Relaxed structures from a DFT study of an O vacancy holding one H in amorphous In-Ga-Zn oxide (In:Ga:Zn = 4:1:1)

They can include metastable forms and reference structures, such as a clean host or a free molecule. Learned potentials proposed many of the starting structures, and made any amorphous part.

A periodic cell (Ga12HIn48O101Zn12, charge +1), relaxed in HSE06:
174
Lattice="13.2307 0 0 0 13.2307 0 0 0 13.2307" pbc="T T T"
Ga 2.594 9.847 0.102
O 10.912 4.549 0.229
O 0.784 9.601 0.244
In 8.062 0.303 0.275
O 6.363 12.369 0.321
In 7.151 8.719 0.429
O 3.519 1.992 0.64
Ga 10.854 2.785 0.562
In 9.42 5.902 0.748
Ga 12.734 8.253 0.86
In 12.902 11.28 0.943
O 11.51 9.672 1.107
O 8.679 9.998 1.058
In 7.086 3.719 1.205
O 1.02 12.914 1.17
In 4.523 6.041 1.305
O 11.057 7.047 1.43
O 11.376 12.712 1.43
In 2.017 3.282 1.524
O 3.663 12.859 1.537
Zn 5.112 11.607 1.616
O 3.357 10.279 1.685
O 8.248 7.409 1.86
O 0.173 4.976 2.022
O 6.137 9.917 2.042
In 12.742 1.034 2.062
Ga 4.567 1.113 2.162
O 6.156 2.207 2.317
O 10.943 2.322 2.34
O 8.697 4.524 2.295
O 3.129 4.819 2.265
In 10.003 8.744 2.275
O 0.397 7.667 2.423
O 8.35 13.046 2.449
O 6.003 5.155 2.541
Zn 2.23 11.772 2.571
Zn 1.724 6.171 2.814
O 3.609 7.27 2.791
In 7.719 11.014 2.812
O 0.875 2.324 2.998
In 4.499 9.089 3.009
O 0.399 10.831 3.049
In 12.06 6.226 3.193
In 10.338 12.478 3.179
O 3.664 2.206 3.346
O 5.592 12.976 3.286
In 7.479 6.409 3.532
O 9.645 10.473 3.589
In 10.043 3.542 3.753
In 4.845 3.84 3.759
O 11.356 8.216 3.872
O 12.11 0.134 3.998
In 7.165 1.106 3.95
In 0.043 9.05 3.986
O 1.909 12.685 4.247
O 10.533 5.432 4.333
O 5.924 7.877 4.269
O 3.826 10.398 4.414
In 2.312 1.365 4.59
Zn 0.164 3.604 4.586
O 0.429 5.618 4.606
O 8.599 2.446 4.734
Zn 4.338 6.891 4.814
O 8.623 7.843 4.844
O 6.924 10.861 4.837
In 0.141 11.947 4.944
O 6.014 2.706 5.148
O 4.057 5.094 5.126
In 5.058 11.996 5.101
O 9.607 12.977 5.079
O 7.634 5.264 5.235
O 1.472 8.151 5.189
O 11.638 2.929 5.367
In 10.345 9.263 5.41
O 12.246 10.239 5.607
In 7.093 8.954 5.709
In 11.189 0.889 5.795
O 1.357 2.651 5.769
O 6.677 0.129 5.907
O 3.814 0.353 5.944
Ga 7.601 3.551 5.893
In 2.868 9.521 6.045
In 9.394 6.155 6.077
Ga 1 6.581 6.095
In 8.265 12.081 6.312
O 3.792 7.748 6.52
O 1.486 10.967 6.627
O 10.641 7.643 6.72
O 8.853 10.098 6.673
In 5.312 1.608 6.83
O 12.591 12.869 6.792
Zn 3.715 4.803 6.934
O 4.392 10.952 6.94
O 9.483 4.261 7.048
O 1.736 5.179 7.153
In 2.757 12.424 7.374
In 11.336 3.409 7.483
Zn 12.855 10.851 7.521
O 10.347 1.524 7.606
O 3.93 2.985 7.611
O 7.028 3.402 7.67
O 0.339 7.256 7.714
O 6.408 8.657 7.686
In 1.75 2.867 7.756
O 8.249 6.298 8.109
In 4.7 7.458 8.33
O 1.986 0.852 8.375
O 12.96 2.456 8.433
In 11.711 7.759 8.395
O 8.839 12.302 8.379
O 12.17 5.142 8.522
Ga 8.328 4.492 8.614
O 4.468 5.468 8.638
Zn 9.51 10.396 8.552
O 5.356 0.73 8.696
Ga 0.81 5.61 8.749
O 11.476 9.883 8.655
In 13.001 0.438 8.766
Ga 7.594 7.803 8.857
In 5.02 10.671 8.86
Zn 5.495 3.685 9.016
Ga 9.743 0.605 9.065
O 0.296 11.758 9.267
O 3.364 11.934 9.361
Zn 6.978 0.038 9.473
O 1.708 3.956 9.602
O 8.842 8.88 9.588
O 4.112 8.961 9.624
In 3.555 0.943 9.864
O 9.723 4.05 9.908
O 8.332 1.278 10.045
O 11.261 0.336 10.076
O 1.746 6.486 10.068
O 6.339 11.555 10.102
O 7.112 4.315 10.198
Ga 11.247 5.057 10.156
O 10.958 6.925 10.193
O 6.319 7.294 10.153
Zn 1.972 11.036 10.324
O 4.329 2.934 10.498
In 3.343 5.085 10.538
O 0.814 9.513 10.467
In 12.274 10.587 10.573
Ga 9.791 8.143 11.016
O 1.76 1.113 11.239
In 0.745 2.897 11.209
In 8.42 2.949 11.342
O 12.477 4.329 11.259
In 1.271 7.854 11.469
In 4.786 8.14 11.477
In 7.075 5.963 11.575
O 10.727 9.572 11.568
O 4.407 0.341 11.726
In 5.315 11.67 11.912
In 11.16 0.264 12.223
O 8.645 7.351 12.243
O 2.991 11.27 12.175
O 12.392 11.836 12.193
In 4.944 2.289 12.365
H 4.911 4.798 12.395
O 5.802 9.686 12.357
O 9.411 12.379 12.495
O 3.022 8.203 12.569
O 13.087 7.084 12.712
O 9.596 1.87 12.797
O 6.974 2.096 12.83
O 8.096 4.651 12.805
O 1.434 3.94 12.879
In 2.537 0.123 12.975
Zn 10.046 10.651 13.015
O 5.823 7.024 13.124
O 12.345 1.813 13.175
O 5.14 4.325 13.221
In 12.915 5.097 13.226

A periodic cell (Ga12HIn48O101Zn12, charge +1), relaxed in r2SCAN:
174
Lattice="13.2307 0 0 0 13.2307 0 0 0 13.2307" pbc="T T T"
Ga 2.614 9.876 0.087
O 10.877 4.556 0.226
O 0.808 9.603 0.227
In 8.077 0.304 0.255
O 6.357 12.411 0.323
In 7.244 8.74 0.36
Ga 10.856 2.796 0.573
O 3.459 2.076 0.652
In 9.391 5.976 0.66
Ga 12.754 8.256 0.829
In 12.937 11.289 0.947
In 7.079 3.747 1.147
O 11.534 9.679 1.097
O 8.718 10.054 1.086
In 4.571 6.008 1.192
O 1.028 12.962 1.211
O 11.127 7.028 1.389
O 11.371 12.723 1.398
O 3.667 12.888 1.499
Zn 5.122 11.623 1.601
In 1.957 3.265 1.679
O 3.372 10.308 1.673
O 0.271 4.938 1.937
O 8.287 7.447 1.892
O 6.145 9.926 2.004
In 12.733 1.04 2.087
Ga 4.53 1.145 2.159
O 8.696 4.542 2.245
O 3.146 4.834 2.155
O 6.102 2.25 2.317
In 10.031 8.739 2.272
O 10.943 2.324 2.35
O 0.422 7.65 2.398
O 6.01 5.205 2.544
O 8.345 13.05 2.454
Zn 2.271 11.786 2.575
Zn 1.812 6.25 2.708
O 3.634 7.252 2.746
In 7.721 10.993 2.826
In 4.523 9.076 2.979
O 0.427 10.835 3.035
O 0.799 2.336 3.126
In 12.089 6.203 3.173
In 10.331 12.47 3.174
O 3.584 2.241 3.342
O 5.557 12.996 3.287
In 7.492 6.423 3.53
O 9.664 10.462 3.618
In 10.008 3.571 3.73
In 4.877 3.843 3.712
In 7.16 1.097 3.925
O 11.371 8.191 3.868
O 12.101 0.127 3.994
In 0.055 9.044 3.974
O 1.936 12.699 4.239
O 10.525 5.451 4.316
O 5.917 7.883 4.297
O 3.804 10.392 4.38
O 0.394 5.565 4.593
In 2.306 1.382 4.676
O 8.62 2.411 4.727
Zn 0.093 3.594 4.681
Zn 4.338 6.859 4.771
O 8.618 7.836 4.882
O 6.915 10.848 4.851
In 0.159 11.947 4.934
O 6.019 2.698 5.108
O 3.969 5.068 5.066
O 1.509 8.101 5.131
In 5.039 11.983 5.091
O 9.598 12.965 5.09
O 7.639 5.243 5.222
In 10.34 9.247 5.416
O 11.589 2.954 5.453
O 12.255 10.224 5.598
In 11.174 0.899 5.793
In 7.075 8.935 5.776
O 6.661 0.118 5.928
O 1.17 2.519 5.88
Ga 7.621 3.529 5.872
O 3.807 0.348 5.98
In 2.886 9.482 6.027
In 9.39 6.146 6.099
Ga 1.002 6.553 6.052
In 8.255 12.054 6.323
O 3.82 7.706 6.511
O 1.486 10.932 6.59
O 10.66 7.627 6.734
O 8.834 10.06 6.702
In 5.329 1.61 6.799
O 12.603 12.868 6.779
Zn 3.765 4.823 6.905
O 4.391 10.934 6.928
O 9.452 4.237 7.055
O 1.745 5.165 7.12
In 2.73 12.389 7.395
O 3.905 2.988 7.546
Zn 12.864 10.82 7.494
O 7.019 3.344 7.622
In 11.305 3.403 7.601
O 10.441 1.477 7.682
O 0.368 7.281 7.677
In 1.761 2.896 7.784
O 6.385 8.699 7.799
O 8.193 6.283 8.118
O 1.975 0.86 8.363
In 4.658 7.443 8.369
In 11.739 7.789 8.409
O 8.854 12.265 8.382
O 12.181 5.174 8.526
Ga 8.267 4.469 8.607
O 4.51 5.427 8.616
O 11.475 9.911 8.644
Zn 9.494 10.366 8.579
Ga 0.844 5.666 8.721
In 13.003 0.4 8.751
O 5.423 1.059 8.82
O 12.944 2.466 8.785
In 5.11 10.63 8.827
Zn 5.502 3.397 9.012
Ga 7.56 7.749 8.967
Ga 9.78 0.514 9.101
O 0.394 11.732 9.196
O 3.447 11.971 9.364
Zn 6.974 0.136 9.502
O 1.697 4.029 9.583
O 8.808 8.875 9.637
O 4.085 8.998 9.637
In 3.514 0.957 9.893
O 9.743 4.046 9.856
O 1.868 6.564 9.981
O 11.292 0.147 10.095
O 8.403 1.267 10.059
O 7.05 4.16 10.149
O 6.342 11.656 10.067
Ga 11.212 5.125 10.152
O 10.959 6.975 10.221
O 6.263 7.191 10.224
Zn 2.042 11.024 10.302
In 3.408 5.069 10.448
O 0.834 9.537 10.43
O 4.215 2.994 10.519
In 12.305 10.671 10.549
In 0.535 2.824 10.947
Ga 9.795 8.195 11.074
O 1.696 1.132 11.206
In 8.47 2.955 11.341
O 12.471 4.41 11.252
In 1.329 7.884 11.427
In 4.844 8.255 11.489
O 10.77 9.643 11.545
In 6.583 5.625 11.663
O 4.388 0.44 11.762
In 5.302 11.757 11.892
O 3.003 11.304 12.153
O 12.546 11.897 12.191
In 11.2 0.246 12.27
O 5.901 9.792 12.302
In 4.937 2.431 12.399
O 8.714 7.506 12.381
O 9.432 12.364 12.473
H 2.204 4.373 12.571
O 3.064 8.226 12.567
O 8.15 4.691 12.696
O 13.144 7.096 12.671
O 9.643 1.849 12.79
O 7 2.091 12.808
O 1.423 3.845 12.82
In 2.501 0.192 12.966
Zn 10.06 10.649 13.023
O 5.378 4.423 13.091
O 5.82 7.133 13.134
O 12.389 1.88 13.172
In 12.844 5.137 13.207

A periodic cell (Ga12HIn48O101Zn12, charge +1), relaxed in HSE06:
174
Lattice="13.2307 0 0 0 13.2307 0 0 0 13.2307" pbc="T T T"
In 12.838 5.11 0.006
Ga 2.614 9.913 0.097
In 8.067 0.289 0.273
O 10.88 4.546 0.255
O 0.811 9.622 0.262
In 7.235 8.74 0.354
O 6.354 12.399 0.352
Ga 10.84 2.782 0.58
O 3.53 2.137 0.658
In 9.392 5.967 0.665
Ga 12.714 8.275 0.821
In 12.935 11.299 0.955
In 7.098 3.713 1.115
In 4.649 6 1.148
O 11.517 9.695 1.099
O 8.712 10.023 1.084
O 1.033 12.964 1.186
O 2.842 5.148 1.357
O 11.103 7.044 1.399
O 11.39 12.709 1.449
O 3.671 12.973 1.548
In 2.037 3.327 1.714
O 3.373 10.349 1.69
Zn 5.114 11.681 1.669
O 8.277 7.429 1.896
O 0.193 5.001 1.997
O 6.138 9.945 2.012
In 12.74 1.051 2.091
Ga 4.57 1.228 2.165
O 8.668 4.528 2.222
Zn 1.801 6.469 2.295
In 10.024 8.726 2.268
O 6.185 2.252 2.384
O 10.946 2.335 2.361
O 0.38 7.735 2.4
O 8.355 13.008 2.473
O 5.987 5.175 2.553
Zn 2.25 11.837 2.573
O 3.666 7.24 2.73
In 7.737 10.957 2.824
In 4.527 9.082 2.969
O 0.853 2.352 3.08
O 0.416 10.867 3.069
In 12.078 6.215 3.207
In 10.349 12.437 3.196
O 3.633 2.427 3.308
O 5.555 13.035 3.326
In 7.497 6.405 3.53
O 9.662 10.439 3.616
In 9.983 3.578 3.687
In 5.154 3.788 3.872
O 11.364 8.203 3.872
O 12.09 0.149 4.01
In 7.231 1.028 3.972
In 0.025 9.086 3.997
O 1.913 12.772 4.231
O 10.456 5.449 4.276
O 5.926 7.858 4.265
O 3.841 10.381 4.398
In 2.377 1.437 4.617
O 8.694 2.368 4.735
Zn 0.099 3.615 4.745
Zn 4.309 6.85 4.721
O 0.173 5.574 4.754
O 6.924 10.817 4.842
O 8.609 7.795 4.889
In 0.161 11.991 4.95
O 4.026 5.032 5.003
In 5.069 11.972 5.107
O 9.595 12.937 5.098
O 6.146 2.594 5.202
O 7.629 5.158 5.186
O 1.433 8.145 5.188
In 10.34 9.221 5.424
O 11.623 2.929 5.508
O 12.228 10.26 5.601
In 7.071 8.907 5.738
In 11.145 0.899 5.797
O 6.691 0.057 5.95
O 3.832 0.364 5.944
O 1.295 2.579 5.852
Ga 7.761 3.474 5.952
In 2.866 9.502 6.015
In 9.376 6.114 6.079
Ga 0.913 6.587 6.084
In 8.276 12.012 6.337
O 3.816 7.734 6.454
O 1.494 10.976 6.582
O 10.645 7.591 6.725
O 8.846 10.038 6.692
Zn 3.707 4.831 6.846
O 12.59 12.89 6.788
In 5.359 1.565 6.857
O 4.385 10.949 6.946
O 9.439 4.19 7.029
O 1.74 5.212 7.116
In 2.752 12.427 7.368
O 3.955 3.002 7.522
Zn 12.848 10.833 7.495
In 11.319 3.379 7.605
O 10.427 1.474 7.691
O 7.046 3.306 7.67
O 0.312 7.274 7.73
O 6.431 8.594 7.726
In 1.805 2.878 7.785
O 8.24 6.233 8.113
In 4.688 7.464 8.29
O 1.989 0.859 8.367
In 11.682 7.768 8.418
O 8.864 12.247 8.392
O 12.175 5.121 8.537
Ga 8.292 4.441 8.634
O 4.491 5.465 8.553
Zn 9.491 10.339 8.581
Ga 0.833 5.656 8.724
O 11.471 9.881 8.651
In 12.988 0.4 8.759
O 5.349 0.784 8.75
O 12.981 2.452 8.775
Ga 7.576 7.702 8.935
In 5.022 10.701 8.871
Zn 5.466 3.612 8.953
Ga 9.764 0.516 9.11
O 0.322 11.731 9.224
O 3.363 11.96 9.364
Zn 6.962 0.084 9.523
O 1.743 4.03 9.555
O 8.821 8.824 9.612
O 4.137 8.972 9.594
In 3.532 0.945 9.903
O 9.754 4.005 9.852
O 1.778 6.528 10.039
O 11.277 0.214 10.112
O 8.372 1.243 10.067
O 6.312 11.61 10.121
O 7.068 4.176 10.16
Ga 11.22 5.087 10.162
O 10.942 6.935 10.223
O 6.307 7.178 10.22
Zn 1.978 11.065 10.345
O 4.266 2.967 10.452
In 3.427 5.141 10.47
O 0.824 9.547 10.498
In 12.279 10.624 10.564
In 0.593 2.857 10.913
Ga 9.774 8.16 11.072
O 1.726 1.154 11.222
In 8.456 2.931 11.341
O 12.459 4.37 11.273
In 1.332 7.881 11.457
In 4.85 8.223 11.457
O 10.74 9.608 11.542
In 6.635 5.638 11.661
O 4.404 0.444 11.776
In 5.294 11.741 11.944
O 3.002 11.35 12.185
O 12.455 11.851 12.205
In 11.184 0.247 12.27
In 4.949 2.463 12.344
O 5.868 9.764 12.315
O 8.703 7.483 12.386
O 3.072 8.292 12.539
O 9.429 12.369 12.513
H 2.092 4.372 12.736
O 8.189 4.673 12.678
O 13.181 7.076 12.727
O 9.612 1.85 12.806
O 6.99 2.064 12.82
O 1.339 3.768 12.837
In 2.535 0.237 12.988
Zn 10.072 10.646 13.027
O 5.47 4.408 13.08
O 5.851 7.133 13.118
O 12.339 1.822 13.215

A periodic cell (Ga12HIn48O101Zn12, charge +1), relaxed in r2SCAN:
174
Lattice="13.2307 0 0 0 13.2307 0 0 0 13.2307" pbc="T T T"
Ga 2.629 9.871 0.013
O 0.817 9.624 0.157
In 8.082 0.298 0.255
O 11.071 4.62 0.26
O 6.339 12.427 0.323
In 7.201 8.716 0.415
Ga 10.947 2.847 0.485
O 3.533 2.104 0.629
In 9.473 5.918 0.676
Ga 12.732 8.306 0.808
In 12.958 11.322 0.89
O 8.698 10.03 1.04
In 7.169 3.696 1.099
In 4.721 5.938 1.061
O 11.523 9.743 1.069
O 1.063 12.954 1.146
O 11.431 12.802 1.327
O 11.104 7.095 1.373
In 2.096 3.498 1.5
O 3.717 12.898 1.527
H 4.377 7.62 1.586
O 3.375 10.286 1.607
Zn 5.107 11.54 1.567
O 0.444 5.055 1.883
O 8.266 7.393 1.851
Ga 4.664 1.135 2.137
In 12.845 1.063 2.075
O 8.838 4.402 2.124
O 6.125 9.872 2.067
O 6.276 2.156 2.217
O 11.112 2.363 2.246
In 10.008 8.765 2.246
O 3.282 5.016 2.293
O 0.371 7.727 2.392
O 8.401 13.044 2.389
O 6.107 5.156 2.48
Zn 2.319 11.72 2.601
In 7.684 11.032 2.806
O 0.956 2.427 2.937
Zn 1.827 6.345 2.943
In 4.396 8.953 2.958
O 0.433 10.854 3.012
In 12.114 6.262 3.144
In 10.371 12.459 3.095
O 3.78 2.295 3.292
O 5.661 12.974 3.266
In 7.386 6.531 3.544
O 9.632 10.486 3.563
In 10.096 3.545 3.653
In 4.942 3.932 3.779
O 2.985 7.67 3.797
O 12.102 0.166 3.937
In 7.242 1.092 3.93
O 11.31 8.221 3.851
In 13.216 9.091 3.983
O 1.899 12.777 4.156
O 10.57 5.45 4.252
O 5.835 7.864 4.344
O 3.777 10.474 4.282
In 2.403 1.433 4.502
Zn 0.168 3.647 4.564
O 0.427 5.664 4.629
O 8.696 2.427 4.695
O 6.922 10.874 4.848
O 8.576 7.883 4.852
In 0.154 11.999 4.904
Zn 4.24 6.887 5.035
O 9.56 12.965 4.996
O 6.095 2.679 5.077
O 7.681 5.242 5.117
In 5.054 12.005 5.06
O 11.64 2.946 5.287
O 4.34 5.065 5.349
In 10.297 9.287 5.395
O 12.134 10.348 5.541
O 1.025 8.319 5.582
In 11.128 0.903 5.732
O 1.467 2.761 5.655
Ga 7.675 3.548 5.841
In 7.024 8.974 5.753
O 6.677 0.137 5.944
O 3.835 0.397 5.921
In 2.795 9.455 5.851
In 9.4 6.169 5.993
Ga 0.91 6.603 6.22
In 8.267 12.072 6.304
O 1.455 11.003 6.495
O 10.69 7.619 6.661
O 3.568 7.705 6.712
O 8.795 10.059 6.705
O 12.533 12.88 6.731
In 5.353 1.664 6.813
O 4.355 10.906 6.843
O 9.39 4.258 6.962
Zn 3.644 4.801 7.059
O 1.677 5.15 7.211
In 2.749 12.405 7.294
In 11.24 3.403 7.414
Zn 12.821 10.829 7.423
O 10.204 1.529 7.519
O 6.958 3.411 7.59
In 1.675 2.82 7.669
O 3.887 2.971 7.664
O 6.282 8.68 7.742
O 0.33 7.177 7.962
O 8.184 6.304 8.056
O 12.875 2.378 8.168
O 1.957 0.827 8.329
In 11.655 7.759 8.409
O 8.857 12.271 8.373
O 12.074 5.086 8.493
In 4.55 7.385 8.468
Ga 8.241 4.492 8.556
O 11.436 9.887 8.612
Zn 9.466 10.375 8.575
In 12.994 0.406 8.688
In 5.048 10.61 8.744
O 5.386 0.941 8.777
Ga 0.717 5.496 8.835
O 4.258 5.395 8.941
Ga 7.513 7.778 8.86
Ga 9.752 0.586 9.016
Zn 5.426 3.643 9.017
O 0.312 11.723 9.164
O 3.412 11.956 9.288
Zn 6.964 0.061 9.439
O 1.432 3.76 9.579
O 8.766 8.86 9.598
O 4.038 9.016 9.666
In 3.513 0.935 9.839
O 9.681 4.007 9.804
O 11.286 0.376 10.032
O 8.353 1.238 10.019
O 6.325 11.568 10.007
O 7.045 4.243 10.124
Ga 11.164 5.047 10.129
O 6.213 7.209 10.115
O 1.774 6.288 10.234
O 10.883 6.903 10.191
Zn 2.016 11.042 10.236
O 0.844 9.526 10.348
In 12.283 10.593 10.507
O 4.215 3.011 10.555
In 2.974 4.657 10.656
Ga 9.743 8.14 11.028
O 1.753 1.072 11.22
O 12.459 4.378 11.211
In 0.514 2.72 11.337
In 8.469 2.913 11.276
In 1.315 7.908 11.39
In 4.915 8.359 11.455
O 10.731 9.573 11.518
In 6.923 5.786 11.597
O 4.437 0.451 11.706
In 5.344 11.778 11.85
O 3.041 11.305 12.099
O 12.459 11.861 12.118
In 11.171 0.251 12.201
O 8.636 7.361 12.271
In 5.002 2.415 12.39
O 5.925 9.841 12.37
O 9.413 12.358 12.44
O 3.086 8.225 12.454
O 1.693 4.101 12.595
O 13.079 7.181 12.614
O 7.048 2.069 12.734
O 8.272 4.613 12.67
O 9.71 1.869 12.753
O 5.915 7.112 12.907
In 2.593 0.176 12.979
O 12.474 1.92 12.981
O 5.436 4.458 12.95
Zn 10.059 10.641 12.98
In 13.039 5.2 13.115

A periodic cell (Ga12HIn48O101Zn12, charge +1), relaxed in HSE06:
174
Lattice="13.2307 0 0 0 13.2307 0 0 0 13.2307" pbc="T T T"
Ga 2.64 9.888 0.027
O 0.833 9.651 0.193
In 8.061 0.302 0.281
O 11.077 4.613 0.255
O 6.329 12.429 0.339
In 7.191 8.706 0.43
Ga 10.945 2.842 0.481
O 3.535 2.12 0.633
In 9.474 5.895 0.685
Ga 12.759 8.318 0.814
In 12.936 11.325 0.889
O 8.702 9.994 1.039
In 7.164 3.686 1.098
In 4.754 5.932 1.083
O 11.531 9.728 1.061
O 1.052 12.946 1.134
O 11.1 7.079 1.372
O 11.433 12.794 1.364
In 2.084 3.513 1.478
O 3.707 12.926 1.531
H 4.445 7.63 1.56
O 3.383 10.305 1.625
Zn 5.109 11.571 1.618
O 0.438 5.066 1.876
O 8.262 7.372 1.855
In 12.837 1.05 2.089
Ga 4.66 1.155 2.139
O 8.851 4.352 2.09
O 6.135 9.88 2.079
O 6.294 2.124 2.199
O 11.13 2.367 2.242
In 10.023 8.75 2.228
O 3.284 5.009 2.255
O 0.36 7.729 2.4
O 8.389 13.017 2.41
O 6.112 5.142 2.513
Zn 2.278 11.754 2.569
In 7.706 11.003 2.815
O 0.971 2.411 2.901
Zn 1.831 6.349 2.898
In 4.401 8.965 2.964
O 0.419 10.847 3.027
In 12.11 6.259 3.135
In 10.367 12.456 3.112
O 3.799 2.303 3.313
O 5.632 12.981 3.286
O 9.646 10.475 3.549
In 10.084 3.525 3.641
In 7.373 6.547 3.558
O 3.017 7.639 3.735
In 4.929 3.947 3.802
O 11.314 8.219 3.843
In 7.213 1.094 3.929
O 12.108 0.151 3.95
In 13.22 9.082 3.987
O 10.578 5.421 4.231
O 1.886 12.776 4.162
O 5.85 7.878 4.344
O 3.818 10.442 4.336
In 2.399 1.428 4.474
Zn 0.163 3.644 4.583
O 0.389 5.662 4.636
O 8.669 2.427 4.673
O 8.578 7.877 4.857
O 6.935 10.876 4.854
In 0.154 11.981 4.907
Zn 4.237 6.918 5.033
O 9.589 12.954 5.013
O 6.083 2.685 5.087
O 7.703 5.237 5.101
In 5.065 12.001 5.077
O 11.633 2.922 5.281
O 4.349 5.093 5.35
In 10.305 9.275 5.383
O 12.149 10.324 5.546
O 1.492 2.757 5.639
O 1.073 8.31 5.551
In 11.151 0.886 5.742
In 7.043 8.978 5.748
Ga 7.671 3.549 5.836
O 6.678 0.137 5.941
O 3.829 0.394 5.92
In 2.804 9.48 5.892
In 9.413 6.151 5.971
Ga 0.883 6.606 6.205
In 8.275 12.081 6.297
O 1.468 11.015 6.52
O 10.677 7.608 6.649
O 3.601 7.745 6.715
O 8.818 10.073 6.679
O 12.54 12.858 6.736
In 5.329 1.665 6.804
O 4.366 10.943 6.881
O 9.399 4.252 6.955
Zn 3.623 4.812 7.046
O 1.661 5.16 7.199
In 2.752 12.426 7.302
In 11.238 3.388 7.394
Zn 12.82 10.832 7.436
O 10.219 1.517 7.513
O 6.966 3.42 7.588
In 1.674 2.804 7.653
O 3.88 2.986 7.655
O 6.318 8.645 7.716
O 0.279 7.16 7.935
O 12.88 2.35 8.098
O 8.209 6.289 8.059
O 1.956 0.831 8.346
In 4.599 7.402 8.447
In 11.621 7.757 8.398
O 8.86 12.27 8.358
O 12.064 5.046 8.491
Ga 8.252 4.486 8.556
O 11.445 9.873 8.62
Zn 9.469 10.368 8.557
In 12.976 0.406 8.683
O 5.353 0.952 8.764
Ga 0.689 5.487 8.81
Ga 7.531 7.76 8.849
In 5.011 10.652 8.783
O 4.255 5.425 8.921
Ga 9.737 0.587 9.007
Zn 5.433 3.663 9.009
O 0.278 11.736 9.201
O 3.38 11.971 9.3
Zn 6.93 0.095 9.457
O 1.407 3.747 9.558
O 8.781 8.843 9.581
O 4.086 9.008 9.661
O 9.671 4.006 9.817
In 3.506 0.943 9.857
O 11.272 0.402 10.025
O 8.345 1.25 10.008
O 6.286 11.604 10.033
O 7.049 4.252 10.13
Ga 11.162 5.033 10.125
O 6.233 7.208 10.112
O 1.736 6.273 10.224
O 10.888 6.895 10.177
Zn 1.983 11.084 10.269
O 0.845 9.539 10.395
In 12.273 10.57 10.522
O 4.212 3.039 10.566
In 2.959 4.658 10.576
Ga 9.742 8.125 11.021
O 1.763 1.095 11.245
O 12.456 4.378 11.213
In 8.46 2.911 11.282
In 0.516 2.73 11.365
In 1.34 7.9 11.38
In 4.942 8.36 11.453
O 10.709 9.568 11.508
In 6.957 5.796 11.596
O 4.441 0.468 11.71
In 5.337 11.784 11.885
O 3.05 11.329 12.122
O 12.384 11.841 12.13
In 11.143 0.261 12.182
O 8.645 7.338 12.262
In 4.997 2.434 12.395
O 3.099 8.264 12.428
O 5.937 9.839 12.373
O 9.399 12.378 12.477
O 1.663 4.1 12.603
O 13.129 7.19 12.632
O 7.039 2.059 12.727
O 8.273 4.607 12.67
O 9.697 1.875 12.757
O 5.925 7.103 12.891
In 2.602 0.198 12.991
O 12.449 1.902 12.953
O 5.468 4.443 12.999
Zn 10.046 10.645 12.969
In 13.028 5.213 13.112
